Relaxed structures from a DFT study of these cases, among others:
- a parallel bilayer of MgCl2 on H-MoTe2 in AbA BcA stacking; sites lettered from the bottom, anions in capitals, strained to a common lattice
- a parallel bilayer of MgCl2 on H-MoTe2 in AbA CaB stacking; sites lettered from the bottom, anions in capitals, strained to a common lattice
- a parallel bilayer of MgCl2 on H-MoTe2 midway between AbA BcA and AbA CaB stacking; sites lettered from the bottom, anions in capitals, strained to a common lattice
- a parallel bilayer of MgCl2 on H-MoTe2 in AbA AbC stacking; sites lettered from the bottom, anions in capitals, strained to a common lattice
- a parallel bilayer of MgCl2 on H-MoTe2 sliding from AbA BcA to AbA CaB stacking; sites lettered from the bottom, anions in capitals, strained to a common lattice
- a parallel bilayer of MgCl2 on H-MoTe2 with its upper layer shifted 1/6 of the cell's long diagonal from AbA AbC stacking; sites lettered from the bottom, anions in capitals, strained to a common lattice
- a parallel bilayer of MgCl2 on H-MoTe2 with its upper layer shifted 5/12 of the cell's long diagonal from AbA AbC stacking; sites lettered from the bottom, anions in capitals, strained to a common lattice
- a parallel bilayer of MgCl2 on H-MoTe2 with its upper layer shifted 7/12 of the cell's long diagonal from AbA AbC stacking; sites lettered from the bottom, anions in capitals, strained to a common lattice

They can include metastable forms, forms that only their symmetry keeps from distorting, and reference structures, such as a clean host or a free molecule. Many lattices were held, and may come from another functional.

A free-standing sheet (2 Cl, 1 Mg, 1 Mo and 2 Te atoms), relaxed in r2SCAN+rVV10:
6
Lattice="3.0844 -1.7808 0 3.0844 1.7808 0 0 0 24" pbc="T T F"
Te 0 0 6.826
Mo 2.056 0 8.615
Te 0 0 10.404
Cl 0 0 14.398
Mg 2.056 0 15.786
Cl 4.113 0 17.174

A free-standing sheet (2 Cl, 1 Mg, 1 Mo and 2 Te atoms), relaxed in r2SCAN+rVV10 with the layers' lateral shift held:
6
Lattice="3.0844 -1.7808 0 3.0844 1.7808 0 0 0 24" pbc="T T F"
Te 0.002 0 6.939
Mo 2.057 0 8.727
Te 6.166 0 10.517
Cl 1.034 0 14.286
Mg 3.083 0 15.674
Cl 5.137 0 17.061

A free-standing sheet (2 Cl, 1 Mg, 1 Mo and 2 Te atoms), relaxed in r2SCAN+rVV10:
6
Lattice="3.0844 -1.7808 0 3.0844 1.7808 0 0 0 24" pbc="T T F"
Te 0 0 7.094
Mo 2.056 0 8.882
Te 0 0 10.672
Cl 2.056 0 14.131
Mg 4.113 0 15.518
Cl 0 0 16.906

A free-standing sheet (2 Cl, 1 Mg, 1 Mo and 2 Te atoms), relaxed in r2SCAN+rVV10 with the layers' lateral shift held:
6
Lattice="3.0844 -1.7808 0 3.0844 1.7808 0 0 0 24" pbc="T T F"
Te 6.168 0 7.068
Mo 2.056 0 8.857
Te 0.001 0 10.646
Cl 2.567 0 14.157
Mg 4.628 0 15.544
Cl 0.517 0 16.931

A free-standing sheet (2 Cl, 1 Mg, 1 Mo and 2 Te atoms), relaxed in r2SCAN+rVV10 with the layers' lateral shift held:
6
Lattice="3.0844 -1.7808 0 3.0844 1.7808 0 0 0 24" pbc="T T F"
Te 0 0 7.035
Mo 2.056 0 8.823
Te 0 0 10.613
Cl 3.083 0 14.191
Mg 5.141 0 15.578
Cl 1.029 0 16.965

A free-standing sheet (2 Cl, 1 Mg, 1 Mo and 2 Te atoms), relaxed in r2SCAN+rVV10 with the layers' lateral shift held:
6
Lattice="3.0844 -1.7808 0 3.0844 1.7808 0 0 0 24" pbc="T T F"
Te 0.001 0 7.045
Mo 2.057 0 8.834
Te 6.168 0 10.623
Cl 3.6 0 14.18
Mg 5.655 0 15.567
Cl 1.541 0 16.954

A free-standing sheet (2 Cl, 1 Mg, 1 Mo and 2 Te atoms), relaxed in r2SCAN+rVV10:
6
Lattice="3.0844 -1.7808 0 3.0844 1.7808 0 0 0 24" pbc="T T F"
Te 0 0 7.071
Mo 2.056 0 8.86
Te 0 0 10.648
Cl 4.113 0 14.155
Mg 0 0 15.541
Cl 2.056 0 16.929

A free-standing sheet (2 Cl, 1 Mg, 1 Mo and 2 Te atoms), relaxed in r2SCAN+rVV10 with the layers' lateral shift held:
6
Lattice="3.0844 -1.7808 0 3.0844 1.7808 0 0 0 24" pbc="T T F"
Te 6.167 0 6.933
Mo 2.056 0 8.721
Te 0.003 0 10.511
Cl 5.136 0 14.292
Mg 1.029 0 15.68
Cl 3.088 0 17.067

A free-standing sheet (2 Cl, 1 Mg, 1 Mo and 2 Te atoms), relaxed in rev-vdW-DF2:
6
Lattice="3.0813 -1.779 0 3.0813 1.779 0 0 0 24" pbc="T T F"
Te 0 0 6.834
Mo 2.054 0 8.636
Te 0 0 10.44
Cl 0 0 14.359
Mg 2.054 0 15.764
Cl 4.108 0 17.167

A free-standing sheet (2 Cl, 1 Mg, 1 Mo and 2 Te atoms), relaxed in rev-vdW-DF2 with the layers' lateral shift held:
6
Lattice="3.0813 -1.779 0 3.0813 1.779 0 0 0 24" pbc="T T F"
Te 0.002 0 6.938
Mo 2.054 0 8.741
Te 6.16 0 10.545
Cl 1.033 0 14.255
Mg 3.08 0 15.659
Cl 5.131 0 17.062

A free-standing sheet (2 Cl, 1 Mg, 1 Mo and 2 Te atoms), relaxed in rev-vdW-DF2:
6
Lattice="3.0813 -1.779 0 3.0813 1.779 0 0 0 24" pbc="T T F"
Te 0 0 7.092
Mo 2.054 0 8.894
Te 0 0 10.698
Cl 2.054 0 14.102
Mg 4.108 0 15.505
Cl 0 0 16.908

A free-standing sheet (2 Cl, 1 Mg, 1 Mo and 2 Te atoms), relaxed in rev-vdW-DF2 with the layers' lateral shift held:
6
Lattice="3.0813 -1.779 0 3.0813 1.779 0 0 0 24" pbc="T T F"
Te 6.161 0 7.063
Mo 2.054 0 8.865
Te 0.001 0 10.669
Cl 2.564 0 14.131
Mg 4.623 0 15.534
Cl 0.516 0 16.937

A free-standing sheet (2 Cl, 1 Mg, 1 Mo and 2 Te atoms), relaxed in rev-vdW-DF2 with the layers' lateral shift held:
6
Lattice="3.0813 -1.779 0 3.0813 1.779 0 0 0 24" pbc="T T F"
Te 0 0 7.035
Mo 2.054 0 8.837
Te 0 0 10.641
Cl 3.079 0 14.159
Mg 5.136 0 15.562
Cl 1.028 0 16.965

A free-standing sheet (2 Cl, 1 Mg, 1 Mo and 2 Te atoms), relaxed in rev-vdW-DF2 with the layers' lateral shift held:
6
Lattice="3.0813 -1.779 0 3.0813 1.779 0 0 0 24" pbc="T T F"
Te 0.001 0 7.045
Mo 2.054 0 8.848
Te 6.162 0 10.651
Cl 3.596 0 14.148
Mg 5.649 0 15.552
Cl 1.54 0 16.955

A free-standing sheet (2 Cl, 1 Mg, 1 Mo and 2 Te atoms), relaxed in rev-vdW-DF2:
6
Lattice="3.0813 -1.779 0 3.0813 1.779 0 0 0 24" pbc="T T F"
Te 0 0 7.064
Mo 2.054 0 8.867
Te 0 0 10.67
Cl 4.108 0 14.13
Mg 0 0 15.533
Cl 2.054 0 16.936

A free-standing sheet (2 Cl, 1 Mg, 1 Mo and 2 Te atoms), relaxed in rev-vdW-DF2 with the layers' lateral shift held:
6
Lattice="3.0813 -1.779 0 3.0813 1.779 0 0 0 24" pbc="T T F"
Te 6.161 0 6.932
Mo 2.054 0 8.734
Te 0.002 0 10.538
Cl 5.131 0 14.262
Mg 1.028 0 15.666
Cl 3.085 0 17.069

A free-standing sheet (2 Cl, 1 Mg, 1 Mo and 2 Te atoms), relaxed in optB86b-vdW:
6
Lattice="3.077 -1.7765 0 3.077 1.7765 0 0 0 24" pbc="T T F"
Te 0 0 6.834
Mo 2.051 0 8.638
Te 0 0 10.443
Cl 0 0 14.355
Mg 2.051 0 15.761
Cl 4.103 0 17.166

A free-standing sheet (2 Cl, 1 Mg, 1 Mo and 2 Te atoms), relaxed in optB86b-vdW with the layers' lateral shift held:
6
Lattice="3.077 -1.7765 0 3.077 1.7765 0 0 0 24" pbc="T T F"
Te 0.002 0 6.938
Mo 2.052 0 8.741
Te 6.151 0 10.546
Cl 1.032 0 14.252
Mg 3.075 0 15.658
Cl 5.124 0 17.063

A free-standing sheet (2 Cl, 1 Mg, 1 Mo and 2 Te atoms), relaxed in optB86b-vdW:
6
Lattice="3.077 -1.7765 0 3.077 1.7765 0 0 0 24" pbc="T T F"
Te 0 0 7.088
Mo 2.051 0 8.892
Te 0 0 10.696
Cl 2.051 0 14.101
Mg 4.103 0 15.507
Cl 0 0 16.912

A free-standing sheet (2 Cl, 1 Mg, 1 Mo and 2 Te atoms), relaxed in optB86b-vdW with the layers' lateral shift held:
6
Lattice="3.077 -1.7765 0 3.077 1.7765 0 0 0 24" pbc="T T F"
Te 6.153 0 7.059
Mo 2.051 0 8.863
Te 0.001 0 10.667
Cl 2.561 0 14.13
Mg 4.617 0 15.536
Cl 0.515 0 16.941

A free-standing sheet (2 Cl, 1 Mg, 1 Mo and 2 Te atoms), relaxed in optB86b-vdW with the layers' lateral shift held:
6
Lattice="3.077 -1.7765 0 3.077 1.7765 0 0 0 24" pbc="T T F"
Te 0 0 7.032
Mo 2.052 0 8.835
Te 0 0 10.64
Cl 3.075 0 14.158
Mg 5.129 0 15.563
Cl 1.027 0 16.968

A free-standing sheet (2 Cl, 1 Mg, 1 Mo and 2 Te atoms), relaxed in optB86b-vdW with the layers' lateral shift held:
6
Lattice="3.077 -1.7765 0 3.077 1.7765 0 0 0 24" pbc="T T F"
Te 0.001 0 7.042
Mo 2.052 0 8.846
Te 6.153 0 10.65
Cl 3.591 0 14.147
Mg 5.641 0 15.553
Cl 1.538 0 16.958

A free-standing sheet (2 Cl, 1 Mg, 1 Mo and 2 Te atoms), relaxed in optB86b-vdW:
6
Lattice="3.077 -1.7765 0 3.077 1.7765 0 0 0 24" pbc="T T F"
Te 0 0 7.061
Mo 2.051 0 8.865
Te 0 0 10.669
Cl 4.103 0 14.129
Mg 0 0 15.534
Cl 2.051 0 16.939

A free-standing sheet (2 Cl, 1 Mg, 1 Mo and 2 Te atoms), relaxed in optB86b-vdW with the layers' lateral shift held:
6
Lattice="3.077 -1.7765 0 3.077 1.7765 0 0 0 24" pbc="T T F"
Te 6.152 0 6.931
Mo 2.051 0 8.735
Te 0.002 0 10.54
Cl 5.123 0 14.258
Mg 1.027 0 15.664
Cl 3.081 0 17.069

A free-standing sheet (2 Cl, 1 Mg, 1 Mo and 2 Te atoms), relaxed in LDA:
6
Lattice="3.0265 -1.7474 0 3.0265 1.7474 0 0 0 24" pbc="T T F"
Te 0 0 6.872
Mo 2.018 0 8.661
Te 0 0 10.451
Cl 0 0 14.345
Mg 2.018 0 15.738
Cl 4.035 0 17.128

A free-standing sheet (2 Cl, 1 Mg, 1 Mo and 2 Te atoms), relaxed in LDA with the layers' lateral shift held:
6
Lattice="3.0265 -1.7474 0 3.0265 1.7474 0 0 0 24" pbc="T T F"
Te 0.002 0 6.987
Mo 2.018 0 8.776
Te 6.051 0 10.566
Cl 1.013 0 14.23
Mg 3.025 0 15.623
Cl 5.041 0 17.013

A free-standing sheet (2 Cl, 1 Mg, 1 Mo and 2 Te atoms), relaxed in LDA:
6
Lattice="3.0265 -1.7474 0 3.0265 1.7474 0 0 0 24" pbc="T T F"
Te 0 0 7.168
Mo 2.018 0 8.956
Te 0 0 10.747
Cl 2.018 0 14.05
Mg 4.035 0 15.442
Cl 0 0 16.833

A free-standing sheet (2 Cl, 1 Mg, 1 Mo and 2 Te atoms), relaxed in LDA with the layers' lateral shift held:
6
Lattice="3.0265 -1.7474 0 3.0265 1.7474 0 0 0 24" pbc="T T F"
Te 6.052 0 7.133
Mo 2.018 0 8.922
Te 0.001 0 10.712
Cl 2.519 0 14.084
Mg 4.541 0 15.477
Cl 0.507 0 16.868

A free-standing sheet (2 Cl, 1 Mg, 1 Mo and 2 Te atoms), relaxed in LDA with the layers' lateral shift held:
6
Lattice="3.0265 -1.7474 0 3.0265 1.7474 0 0 0 24" pbc="T T F"
Te 0 0 7.097
Mo 2.018 0 8.886
Te 0 0 10.676
Cl 3.025 0 14.12
Mg 5.045 0 15.513
Cl 1.01 0 16.904

A free-standing sheet (2 Cl, 1 Mg, 1 Mo and 2 Te atoms), relaxed in LDA with the layers' lateral shift held:
6
Lattice="3.0265 -1.7474 0 3.0265 1.7474 0 0 0 24" pbc="T T F"
Te 0.001 0 7.105
Mo 2.018 0 8.894
Te 6.052 0 10.684
Cl 3.531 0 14.112
Mg 5.549 0 15.504
Cl 1.513 0 16.895

A free-standing sheet (2 Cl, 1 Mg, 1 Mo and 2 Te atoms), relaxed in LDA:
6
Lattice="3.0265 -1.7474 0 3.0265 1.7474 0 0 0 24" pbc="T T F"
Te 0 0 7.129
Mo 2.018 0 8.918
Te 0 0 10.707
Cl 4.035 0 14.089
Mg 0 0 15.481
Cl 2.018 0 16.872

A free-standing sheet (2 Cl, 1 Mg, 1 Mo and 2 Te atoms), relaxed in LDA with the layers' lateral shift held:
6
Lattice="3.0265 -1.7474 0 3.0265 1.7474 0 0 0 24" pbc="T T F"
Te 6.052 0 6.977
Mo 2.018 0 8.766
Te 0.002 0 10.556
Cl 5.042 0 14.241
Mg 1.01 0 15.633
Cl 3.028 0 17.024

A free-standing sheet (2 Cl, 1 Mg, 1 Mo and 2 Te atoms), relaxed in r2SCAN+rVV10 with the layers' lateral shift held:
6
Lattice="3.0844 -1.7808 0 3.0844 1.7808 0 0 0 24" pbc="T T F"
Te 3.084 1.778 6.999
Mo 2.056 0 8.787
Te 3.084 -1.778 10.576
Cl 3.083 0.441 14.227
Mg 5.141 0.446 15.614
Cl 1.029 0.448 17.002
